Relaxed structures: I41/a CaWO4(001) on I-42m Cu2ZnGeS4(001)

1 cell of CaWO4(001) on 1 of Cu2ZnGeS4(001), with [100] along [100]; the film is strained by +0.8% and +0.8% in the plane and −0.8% along its normal. The learned potential PET-MAD placed the film on the substrate, for up to three pairs of terminations. DFT then relaxed up to 6 Å on each side of the interface, with the rest of the substrate held and the rest of the film rigid, and the same atoms of each slab alone.

The interface (7 Ca, 10 Cu, 5 Ge, 28 O, 20 S, 7 W and 5 Zn atoms), relaxed in r2SCAN+rVV10:
82
Lattice="5.2623 0 0 0 5.2623 0 0 0 60.48" pbc="T T F"
Cu 2.623 0.004 7.789
S 1.218 1.538 8.047
S 4.032 3.737 8.046
Zn 5.259 0.003 9.379
Ge 2.628 2.635 9.424
S 3.899 1.348 10.777
S 1.359 3.926 10.777
Cu 2.632 0.003 12.081
Cu 0.004 2.632 12.054
S 1.276 1.276 13.374
S 3.986 3.986 13.374
Ge 0 0 14.719
Zn 2.631 2.631 14.719
S 3.986 1.276 16.065
S 1.276 3.986 16.065
Cu 2.631 0 17.364
Cu 0 2.631 17.364
S 1.355 1.355 18.664
S 3.907 3.907 18.664
Zn 0 0 20.01
Ge 2.631 2.631 20.01
S 3.907 1.355 21.355
S 1.355 3.907 21.355
Cu 2.631 0 22.655
Cu 0 2.631 22.655
S 1.276 1.276 23.954
S 3.986 3.986 23.954
Ge 0 0 25.3
Zn 2.631 2.631 25.3
S 3.986 1.276 26.645
S 1.276 3.986 26.645
Cu 2.632 0 27.932
Cu 0.001 2.631 27.96
S 1.352 1.326 29.247
S 3.912 3.937 29.247
Ge 2.633 2.631 30.555
Zn 0.002 0 30.677
S 4 1.552 31.958
S 1.265 3.71 31.958
Cu 2.631 0.002 32.581
O 1.194 0.839 34.035
O 4.075 4.427 34.035
Ca 2.636 2.633 34.885
W 0.004 0.001 35.048
O 4.362 1.321 35.903
O 0.911 3.944 35.901
O 1.762 1.229 36.738
O 3.512 4.038 36.737
W 2.637 0.003 37.712
Ca 0.006 2.633 37.707
O 3.887 0.837 38.688
O 1.386 4.431 38.685
O 1.404 1.787 39.517
O 3.87 3.48 39.515
Ca 0.008 0.003 40.504
W 2.638 2.633 40.504
O 3.491 1.404 41.492
O 1.797 3.874 41.485
O 0.86 1.406 42.306
O 4.429 3.871 42.311
Ca 2.64 0.004 43.294
W 0.007 2.633 43.296
O 4.033 1.788 44.28
O 1.241 3.479 44.282
O 1.238 0.849 45.098
O 4.035 4.418 45.099
W 0.007 0.002 46.086
Ca 2.639 2.634 46.086
O 4.428 1.242 47.068
O 0.86 4.035 47.074
O 1.817 1.268 47.926
O 3.469 4.006 47.925
W 2.639 0.003 48.888
Ca 0.01 2.635 48.924
O 3.888 0.857 49.846
O 1.391 4.41 49.848
O 1.337 1.727 50.758
O 3.945 3.537 50.764
Ca 0.01 0.001 51.621
W 2.641 2.629 51.654
O 3.526 1.461 52.633
O 1.752 3.791 52.637

The strained slab of I41/a CaWO4(001) alone (7 Ca, 28 O and 7 W atoms), relaxed in r2SCAN+rVV10:
42
Lattice="5.2623 0 0 0 5.2623 0 0 0 32" pbc="T T F"
O 1.156 0.886 6.676
O 4.114 4.392 6.676
W 0.005 0.007 7.676
Ca 2.637 2.637 7.689
O 4.353 1.307 8.57
O 0.921 3.967 8.565
O 1.769 1.249 9.447
O 3.507 4.026 9.447
W 2.639 0.006 10.409
Ca 0.007 2.637 10.393
O 3.891 0.835 11.383
O 1.385 4.438 11.379
O 1.406 1.789 12.223
O 3.872 3.482 12.221
Ca 0.01 0.005 13.209
W 2.64 2.636 13.209
O 3.493 1.406 14.197
O 1.799 3.876 14.191
O 0.861 1.409 15.011
O 4.431 3.874 15.016
Ca 2.642 0.006 16
W 0.009 2.636 16.001
O 4.035 1.79 16.986
O 1.243 3.481 16.988
O 1.24 0.851 17.803
O 4.037 4.421 17.805
W 0.009 0.005 18.791
Ca 2.641 2.637 18.792
O 4.43 1.245 19.773
O 0.861 4.037 19.78
O 1.819 1.27 20.631
O 3.471 4.009 20.63
W 2.641 0.005 21.593
Ca 0.011 2.637 21.629
O 3.89 0.859 22.551
O 1.393 4.412 22.554
O 1.339 1.73 23.464
O 3.946 3.54 23.47
Ca 0.012 0.003 24.326
W 2.643 2.632 24.359
O 3.528 1.463 25.338
O 1.754 3.793 25.342
